Relaxed surfaces of Ta3TiRu8Sn4Sr2K (P4/mmm)

Miller indices refer to the conventional cell with roughly a = 4.4 Å, c = 20.6 Å. A slab's termination, or an adsorbate's site, needn't be the most stable one. Unless it was free, the lattice is the bulk crystal's, which may come from another functional.

A (001) slab (1 K, 8 Ru, 4 Sn, 2 Sr, 3 Ta and 1 Ti atoms), relaxed in r2SCAN+rVV10 with the first 10 atoms held:
19
Lattice="4.4444 0 0 0 4.4444 0 0 0 32.975" pbc="T T F"
Ru 2.222 0 13.37
Ru 0 2.222 13.37
Ta 0 0 14.862
Ti 2.222 2.222 14.862
Ru 2.222 0 16.354
Ru 0 2.222 16.354
Sn 0 0 18.051
Ta 2.222 2.222 18.083
Ru 2.222 0 19.498
Ru 0 2.222 19.498
Sr 0 0 7.717
Sn 2.222 2.222 8.558
Ru 2.222 0 10.228
Ru 0 2.222 10.228
Ta 2.222 2.222 11.631
Sn 0 0 11.67
Sn 2.222 2.222 21.155
Sr 0 0 21.96
K 2.222 2.222 25.156

A (100) slab (3 K, 24 Ru, 12 Sn, 6 Sr, 9 Ta and 3 Ti atoms), relaxed in r2SCAN+rVV10 with the first 19 atoms held:
57
Lattice="4.4444 0 0 0 20.6666 0 0 0 26.6711" pbc="T T F"
Ta 0 0 12.224
Ru 2.222 1.492 12.224
Sn 0 3.19 12.224
Ru 2.222 4.636 12.224
Sr 0 7.082 12.224
Sr 0 13.585 12.224
Ru 2.222 16.031 12.224
Sn 0 17.477 12.224
Ru 2.222 19.175 12.224
Ti 2.222 0 14.447
Ru 0 1.492 14.447
Ta 2.222 3.221 14.447
Ru 0 4.636 14.447
Sn 2.222 6.295 14.447
K 2.222 10.333 14.447
Sn 2.222 14.371 14.447
Ru 0 16.031 14.447
Ta 2.222 17.446 14.447
Ru 0 19.175 14.447
Sr 0 6.366 7.32
Sr 0 14.301 7.32
Sn 0 2.98 7.46
Sn 0 17.686 7.46
Ta 0 0 7.856
Ru 2.222 4.377 7.895
Ru 2.222 16.29 7.895
Ru 2.222 1.477 8.016
Ru 2.222 19.189 8.016
K 2.222 10.333 9.53
Ru 0 4.575 9.939
Sn 2.222 6.242 9.879
Sn 2.222 14.424 9.879
Ru 0 16.092 9.939
Ti 2.222 0 10.009
Ru 0 1.477 10.024
Ta 2.222 3.167 10.009
Ta 2.222 17.5 10.009
Ru 0 19.19 10.024
Ru 2.222 1.484 16.631
Sn 0 3.166 16.616
Sn 0 17.501 16.616
Ru 2.222 19.183 16.631
Ta 0 0 16.698
Ru 2.222 4.585 16.715
Ru 2.222 16.082 16.715
Sr 0 6.961 16.875
Sr 0 13.706 16.875
Ru 0 1.488 18.744
Ru 0 19.179 18.744
Ta 2.222 3.057 18.844
Ta 2.222 17.61 18.844
Ti 2.222 0 18.947
Ru 0 4.495 18.856
Ru 0 16.172 18.856
Sn 2.222 5.899 19.303
Sn 2.222 14.767 19.303
K 2.222 10.333 19.549

A (001) slab (2 K, 16 Ru, 8 Sn, 4 Sr, 6 Ta and 2 Ti atoms), relaxed in r2SCAN+rVV10:
38
Lattice="4.4444 0 0 0 8.8889 0 0 0 36.2266" pbc="T T F"
K 2.222 2.222 7.912
Sr 0 4.479 11.015
Sr 0 8.854 11.015
Sn 2.222 2.222 11.826
Sn 2.222 6.667 11.828
Ru 2.222 0.006 13.475
Ru 0 2.222 13.471
Ru 2.222 4.439 13.475
Ru 0 6.667 13.484
Sn 0 0 14.922
Ta 2.222 2.222 14.893
Sn 0 4.444 14.922
Ta 2.222 6.667 14.894
Ru 2.222 -0.001 16.62
Ru 0 2.222 16.617
Ru 2.222 4.445 16.62
Ru 0 6.667 16.625
Ta 0 0 18.113
Ti 2.222 2.222 18.114
Ta 0 4.444 18.113
Ti 2.222 6.667 18.112
Ru 2.222 0.001 19.606
Ru 0 2.222 19.602
Ru 2.222 4.444 19.606
Ru 0 6.667 19.61
Sn 0 0 21.304
Ta 2.222 2.222 21.332
Sn 0 4.445 21.304
Ta 2.222 6.667 21.334
Ru 0 2.222 22.742
Ru 2.222 4.45 22.752
Ru 0 6.667 22.755
Ru 2.222 8.883 22.752
Sn 2.222 2.222 24.398
Sn 2.222 6.667 24.401
Sr 0 0.035 25.211
Sr 0 4.41 25.211
K 2.222 6.667 28.314

A (101) slab (3 K, 24 Ru, 12 Sn, 6 Sr, 9 Ta and 3 Ti atoms), relaxed in r2SCAN+rVV10 with the first 24 atoms held:
57
Lattice="4.4444 0 0 0 21.1391 0 0 0 29.2352" pbc="T T F"
Sn 2.222 12.648 12.125
Ru 2.222 2.663 12.251
Ru 0 14.271 12.474
Sr 0 5.055 12.765
Ta 2.222 15.654 12.771
Ru 0 17.344 13.135
Ti 2.222 18.803 13.449
Ru 0 20.262 13.762
Ta 2.222 0.813 14.126
Sr 0 11.412 14.132
Ru 0 2.196 14.423
Ru 2.222 13.803 14.647
Sn 2.222 3.818 14.772
Sn 0 15.217 14.951
Ru 2.222 16.877 15.308
K 2.222 7.766 15.621
Ta 0 18.336 15.621
Ru 2.222 19.794 15.935
Sn 0 0.315 16.292
Sn 2.222 11.714 16.47
Ru 2.222 1.729 16.596
Ru 0 13.336 16.819
Sr 0 4.12 17.11
Ta 2.222 14.72 17.117
Sn 2.222 14.237 7.393
Ru 0 15.441 8.182
Ta 2.222 16.842 8.533
Ru 0 18.328 8.947
Ti 2.222 19.841 9.064
Ru 0 0.098 9.582
Sr 0 12.649 9.576
Ta 2.222 1.674 9.826
Sn 2.222 4.558 10.104
Ru 0 3.08 10.168
Ru 2.222 14.838 10.262
K 2.222 8.436 10.746
Sn 0 16.198 10.669
Ru 2.222 17.849 11.014
Ta 0 19.318 11.256
Ru 2.222 20.752 11.63
Sn 0 1.245 12.005
Ru 0 16.402 17.452
Ti 2.222 17.835 17.781
Ru 0 19.291 18.079
Ta 2.222 20.936 18.448
Ru 0 1.16 18.82
Sr 0 10.927 18.906
Ru 2.222 13.063 18.863
Sn 2.222 2.77 19.235
Ru 2.222 15.959 19.415
Sn 0 14.345 19.591
Ta 0 17.366 19.883
Ru 2.222 18.849 20.036
K 2.222 6.375 20.289
Ru 2.222 0.518 20.772
Sn 0 20.196 20.899
Sr 0 2.316 21.776

A (201) slab (5 K, 40 Ru, 20 Sn, 10 Sr, 15 Ta and 5 Ti atoms), relaxed in r2SCAN+rVV10 with the first 32 atoms held:
95
Lattice="4.4444 0 0 0 41.5714 0 0 0 26.2598" pbc="T T F"
Ru 2.222 4.134 11.242
Ru 0 24.92 11.242
Sn 2.222 26.57 11.42
Sr 0 6.566 11.504
K 2.222 30.585 11.851
Sr 0 13.032 12.199
Sn 2.222 34.6 12.283
Ru 2.222 15.464 12.46
Ru 0 36.249 12.46
Sn 0 16.902 12.615
Ta 2.222 37.656 12.612
Ru 2.222 18.59 12.797
Ru 0 39.375 12.797
Ta 0 20.073 12.956
Ti 2.222 40.859 12.956
Ru 0 0.771 13.116
Ru 2.222 21.556 13.116
Ta 2.222 2.49 13.3
Sn 0 23.244 13.297
Ru 0 3.897 13.452
Ru 2.222 24.682 13.452
Sn 2.222 5.546 13.629
Sr 0 27.114 13.713
K 2.222 9.561 14.061
Sr 0 33.58 14.408
Sn 2.222 13.576 14.493
Ru 0 15.226 14.67
Ru 2.222 36.012 14.67
Ta 2.222 16.633 14.821
Sn 0 37.45 14.825
Ru 0 18.352 15.006
Ru 2.222 39.138 15.006
Sr 0 14.318 7.389
Sn 2.222 35.669 7.421
Sn 0 17.657 7.902
Ru 0 36.952 8.074
Ru 2.222 16.219 8.189
Ta 2.222 38.383 8.276
Ru 0 39.908 8.53
Ti 2.222 41.422 8.493
Ru 2.222 19.088 8.62
Ta 0 20.58 8.619
Sn 0 23.609 8.593
Ru 0 1.299 8.855
Ta 2.222 2.888 8.937
Sn 2.222 5.784 8.899
Ru 2.222 22.033 8.944
Sr 0 27.007 8.885
Ru 0 4.324 9.124
K 2.222 9.96 9.102
Ru 2.222 24.957 9.197
Sr 0 34.313 9.749
Sn 2.222 14.157 9.957
Ru 0 15.788 10.196
Ru 2.222 36.58 10.212
Ta 2.222 17.19 10.426
Sn 0 37.977 10.465
Ru 0 18.859 10.606
Ru 2.222 39.654 10.631
Ta 0 41.137 10.723
Ti 2.222 20.332 10.764
Ru 2.222 1.034 10.94
Ru 0 21.801 10.935
Sn 0 2.695 11.146
Ta 2.222 23.483 11.118
Ti 2.222 19.803 15.155
Ta 0 40.596 15.201
Ru 2.222 0.513 15.291
Ru 0 21.287 15.308
Sn 0 2.182 15.449
Ta 2.222 22.953 15.487
Ru 2.222 3.584 15.701
Ru 0 24.358 15.715
Sn 2.222 25.989 15.959
Sr 0 5.896 16.101
Ru 2.222 15.166 16.728
K 2.222 30.153 16.792
Ru 0 35.823 16.824
Sr 0 13.06 16.999
Ru 2.222 18.107 16.987
Sn 2.222 34.371 17.023
Ta 2.222 37.277 16.994
Ru 0 38.872 17.087
Sn 0 16.521 17.329
Ta 0 19.562 17.303
Ru 2.222 21.057 17.296
Ru 0 0.273 17.388
Ti 2.222 40.332 17.435
Ta 2.222 1.818 17.65
Ru 2.222 23.924 17.723
Ru 0 3.244 17.824
Sn 0 22.487 18.009
Sn 2.222 4.59 18.421
Sr 0 25.823 18.531
K 2.222 8.113 19.279

A (201) slab (5 K, 40 Ru, 20 Sn, 10 Sr, 15 Ta and 5 Ti atoms), relaxed in r2SCAN+rVV10 with the first 39 atoms held:
95
Lattice="4.4444 0 0 0 41.5714 0 0 0 28.0376" pbc="T T F"
K 2.222 30.585 11.851
Sr 0 13.032 12.199
Sn 2.222 34.6 12.283
Ru 2.222 15.464 12.46
Ru 0 36.249 12.46
Sn 0 16.902 12.615
Ta 2.222 37.656 12.612
Ru 2.222 18.59 12.797
Ru 0 39.375 12.797
Ta 0 20.073 12.956
Ti 2.222 40.859 12.956
Ru 0 0.771 13.116
Ru 2.222 21.556 13.116
Ta 2.222 2.49 13.3
Sn 0 23.244 13.297
Ru 0 3.897 13.452
Ru 2.222 24.682 13.452
Sn 2.222 5.546 13.629
Sr 0 27.114 13.713
K 2.222 9.561 14.061
Sr 0 33.58 14.408
Sn 2.222 13.576 14.493
Ru 0 15.226 14.67
Ru 2.222 36.012 14.67
Ta 2.222 16.633 14.821
Sn 0 37.45 14.825
Ru 0 18.352 15.006
Ru 2.222 39.138 15.006
Ti 2.222 19.835 15.166
Ta 0 40.621 15.166
Ru 2.222 0.533 15.325
Ru 0 21.319 15.325
Sn 0 2.221 15.507
Ta 2.222 23.038 15.51
Ru 2.222 3.659 15.661
Ru 0 24.445 15.661
Sn 2.222 26.095 15.839
Sr 0 6.091 15.923
K 2.222 30.109 16.27
Sr 0 14.308 7.374
Sn 0 17.638 7.897
Ru 2.222 16.203 8.18
Sn 0 23.56 8.543
Ru 2.222 19.067 8.615
Ta 0 20.553 8.613
Sr 0 26.948 8.792
Ru 2.222 22.001 8.93
Ru 2.222 24.903 9.126
K 2.222 10.445 9.28
Sr 0 34.713 9.725
Sn 2.222 14.136 9.95
Sn 0 38.123 10.143
Ru 0 15.78 10.191
Ta 2.222 17.172 10.415
Ru 2.222 36.655 10.436
Ru 0 18.845 10.611
Sn 0 2.57 10.798
Ti 2.222 20.318 10.754
Ru 2.222 39.593 10.82
Ta 0 41.091 10.814
Ru 0 21.781 10.929
Ru 2.222 0.978 11.137
Sr 0 6.06 11.124
Ta 2.222 23.466 11.091
Ru 0 24.869 11.178
Sn 2.222 26.545 11.301
Ru 2.222 3.938 11.396
Sr 0 12.625 16.833
Ru 0 35.851 16.833
Ru 2.222 15.017 16.928
Sn 0 16.44 16.983
Sn 2.222 34.407 17.006
Ta 2.222 37.321 16.973
Ru 0 38.911 17.085
Ru 2.222 18.11 17.173
Ru 0 0.311 17.405
Ta 0 19.573 17.4
Ti 2.222 40.381 17.404
Ru 2.222 21.057 17.487
Ta 2.222 1.894 17.635
Sn 0 22.731 17.66
Ru 0 3.354 17.809
Ru 2.222 24.127 17.917
Sn 2.222 4.738 18.288
Sr 0 26.376 18.373
K 2.222 8.692 19.077
Ru 0 14.868 19.062
Ta 2.222 16.298 19.208
Ru 0 17.867 19.274
Sn 2.222 13.431 19.361
Ti 2.222 19.309 19.641
Ru 0 20.812 19.595
Ta 2.222 22.332 19.853
Ru 0 23.761 20.051
Sn 2.222 25.043 20.707

A (102) slab (3 K, 24 Ru, 12 Sn, 6 Sr, 9 Ta and 3 Ti atoms), relaxed in r2SCAN+rVV10 with the first 33 atoms held:
57
Lattice="4.4444 0 0 0 22.4971 0 0 0 31.0524" pbc="T T F"
Ru 0 16.736 12.03
Ru 2.222 0.747 12.41
K 2.222 6.858 12.619
Ti 2.222 18.107 12.619
Ru 2.222 12.97 12.829
Ru 0 19.478 13.209
Sr 0 2.993 13.376
Sn 0 14.299 13.401
Ta 2.222 21.066 13.892
Ru 2.222 15.858 14.071
Sn 2.222 10.568 14.215
Ru 0 22.366 14.451
Ta 0 17.229 14.661
Ru 0 12.092 14.871
Sn 2.222 1.393 15.107
Ru 2.222 18.6 15.25
Ta 2.222 13.392 15.43
Sr 0 8.967 15.946
Sn 0 20.159 15.921
Ru 0 14.98 16.113
Ru 2.222 21.488 16.493
K 2.222 5.102 16.702
Ti 2.222 16.351 16.702
Ru 2.222 11.214 16.912
Ru 0 17.721 17.292
Sr 0 1.237 17.459
Sn 0 12.543 17.483
Ta 2.222 19.31 17.975
Ru 2.222 14.102 18.154
Sn 2.222 8.812 18.298
Ru 0 20.61 18.534
Ta 0 15.473 18.744
Ru 0 10.336 18.953
Sr 0 13.466 7.632
Ru 2.222 15.038 8.939
Sn 0 16.49 9.094
Sn 2.222 12.534 9.984
Ru 2.222 17.611 10.228
Ru 0 13.986 10.733
Ta 0 19.045 10.673
Ta 2.222 15.231 11.374
Ru 2.222 20.338 11.413
Sn 0 22 11.609
Sr 0 10.885 11.79
Ru 2.222 16.834 19.278
Sn 2.222 22.077 19.276
Ta 2.222 11.655 19.479
Sn 0 18.375 19.947
Ru 0 13.213 20.041
Ru 2.222 19.609 20.614
K 2.222 3.197 20.801
Ti 2.222 14.47 20.791
Ru 0 15.943 21.209
Sr 0 21.615 21.765
Ta 2.222 17.306 21.918
Ru 0 18.617 22.535
Sn 2.222 19.627 23.562

A (203) slab (5 K, 40 Ru, 20 Sn, 10 Sr, 15 Ta and 5 Ti atoms), relaxed in r2SCAN+rVV10 with the first 57 atoms held:
95
Lattice="4.4444 0 0 0 43.4305 0 0 0 30.2413" pbc="T T F"
Sr 0 11.564 12.01
Ti 2.222 18.986 12.069
Sr 0 26.408 12.128
Ta 0 40.702 12.069
Sn 2.222 34.028 12.251
Ru 0 20.406 12.527
Ru 2.222 42.121 12.527
Ru 2.222 13.892 12.761
Ru 0 35.607 12.761
Sn 0 0.307 13.048
K 2.222 7.788 13.126
Ta 2.222 22.052 13.058
Sn 0 15.268 13.205
Ta 2.222 36.954 13.195
Ru 2.222 1.683 13.492
Ru 0 23.398 13.492
Ru 2.222 16.884 13.726
Ru 0 38.599 13.726
Sn 2.222 24.978 14.002
Sr 0 32.597 14.125
Sr 0 4.011 14.243
Ta 0 18.304 14.184
Ti 2.222 40.019 14.184
Sn 2.222 11.631 14.366
Ru 2.222 19.724 14.642
Ru 0 41.439 14.642
Ru 0 13.21 14.876
Ru 2.222 34.925 14.876
Sn 0 21.34 15.163
K 2.222 28.821 15.241
Ta 2.222 43.085 15.173
Ta 2.222 14.556 15.31
Sn 0 36.301 15.32
Ru 0 1.001 15.607
Ru 2.222 22.716 15.607
Ru 0 16.202 15.841
Ru 2.222 37.917 15.841
Sn 2.222 2.58 16.117
Sr 0 10.2 16.24
Ti 2.222 17.622 16.299
Ta 0 39.337 16.299
Sr 0 25.044 16.358
Sn 2.222 32.664 16.481
Ru 0 19.042 16.757
Ru 2.222 40.757 16.757
Ru 2.222 12.528 16.99
Ru 0 34.243 16.99
Ta 2.222 20.687 17.288
Sn 0 42.373 17.278
K 2.222 6.423 17.356
Sn 0 13.904 17.434
Ta 2.222 35.589 17.425
Ru 2.222 0.319 17.722
Ru 0 22.034 17.722
Ru 2.222 15.52 17.956
Ru 0 37.235 17.956
Sn 2.222 23.613 18.231
Sr 0 13.843 7.53
K 2.222 9.802 8.546
Ru 2.222 15.524 8.722
Sn 0 16.993 8.744
Ru 2.222 18.244 9.733
Sr 0 34.716 9.749
Sn 2.222 13.134 10.034
Ta 0 19.714 10.035
Ru 0 14.676 10.598
Ru 2.222 21.06 10.646
Sn 0 22.716 10.691
K 2.222 30.59 10.814
Ru 2.222 36.435 10.866
Sn 0 37.935 10.867
Ta 2.222 15.996 11.105
Ru 2.222 23.938 11.518
Ru 0 17.592 11.635
Ru 2.222 39.233 11.831
Ta 0 16.901 18.439
Ti 2.222 38.562 18.45
Sr 0 2.374 18.663
Ru 0 40.07 18.738
Ru 2.222 18.343 18.821
Sn 2.222 10.436 18.948
Ru 0 11.896 19.053
Sn 0 19.949 19.326
Ta 2.222 41.515 19.269
Ta 2.222 13.279 19.523
Ru 0 42.903 19.789
Ru 0 14.824 19.937
Ru 2.222 21.265 19.878
Ti 2.222 16.166 20.578
Sn 2.222 0.585 20.656
Sr 0 23.404 20.734
Ru 0 17.661 20.834
Ta 2.222 19.099 21.388
Ru 0 20.461 21.873
Sn 2.222 21.588 22.763

A (112) slab (4 K, 32 Ru, 16 Sn, 8 Sr, 12 Ta and 4 Ti atoms), relaxed in r2SCAN+rVV10 with the first 28 atoms held:
76
Lattice="6.2854 0 0 0 21.6012 0 0 0 27.5869" pbc="T T F"
Sn 0 1.223 11.869
Ta 3.143 1.253 11.878
Sr 3.143 12.083 11.887
Ru 1.571 17.888 12.01
Ru 4.714 17.888 12.01
Sn 0 12.835 12.116
Sn 3.143 4.194 12.773
Ru 1.571 20.743 12.879
Ru 4.714 20.743 12.879
Sr 0 4.946 13.002
Ta 0 15.776 13.011
Sn 3.143 15.806 13.02
Ru 1.571 2.149 13.793
Ru 4.714 2.149 13.793
K 3.143 8.057 13.948
Ti 0 18.858 13.948
Ta 3.143 18.858 13.948
Ru 1.571 13.965 14.102
Ru 4.714 13.965 14.102
Ta 0 0.338 14.885
Sn 3.143 0.308 14.876
Sr 0 11.168 14.894
Ru 1.571 16.973 15.017
Ru 4.714 16.973 15.017
Sn 3.143 11.921 15.123
Sn 0 3.28 15.78
Ru 1.571 19.828 15.885
Ru 4.714 19.828 15.885
K 3.139 10.592 7.363
Ru 1.313 3.686 7.886
Ti 0 20.453 8.074
Ta 3.135 20.597 8.097
Ru 1.7 16.181 8.181
Ru 4.585 16.172 8.18
Sn 3.22 2.075 8.625
Sr 6.284 13.481 8.725
Ta 0.029 2.083 8.887
Sn 3.141 13.983 8.953
Ru 1.58 18.899 8.992
Ru 4.697 18.89 8.984
Sr 3.111 5.591 9.611
Sn 6.25 5.031 9.726
Ru 4.687 0.041 9.9
Ru 1.56 0.061 9.88
Ta 3.142 16.782 10.027
Sn 6.284 16.799 10.024
K 6.274 8.945 10.423
Ru 1.599 3.018 10.706
Ru 4.702 3.003 10.73
Ta 0.003 19.765 10.976
Ti 3.153 19.758 10.966
Ru 1.565 14.901 11.056
Ru 4.718 14.9 11.056
Sn 0.001 14.929 15.97
Sr 3.143 4.015 16.057
Ta 3.145 14.911 16.071
Ru 1.558 1.21 16.793
Ru 4.736 1.187 16.84
Ta 0.015 17.945 17.015
Ti 3.152 17.946 16.989
Ru 1.563 13.082 17.162
Ru 4.728 13.084 17.161
K 6.284 7.29 17.536
Ru 1.586 15.994 17.907
Ru 4.722 16.014 17.912
Ta 3.108 20.909 17.882
Sn 0.081 20.96 18.031
Sn 0 11.139 18.242
Sr 3.142 10.716 18.445
Ru 4.653 18.892 18.63
Ru 1.68 18.872 18.66
Sn 3.107 2.167 18.819
Ta 0.003 14.194 18.827
Sr 6.251 2.626 19.178
Sn 3.158 14.178 19.208
Ru 4.456 0.064 19.648
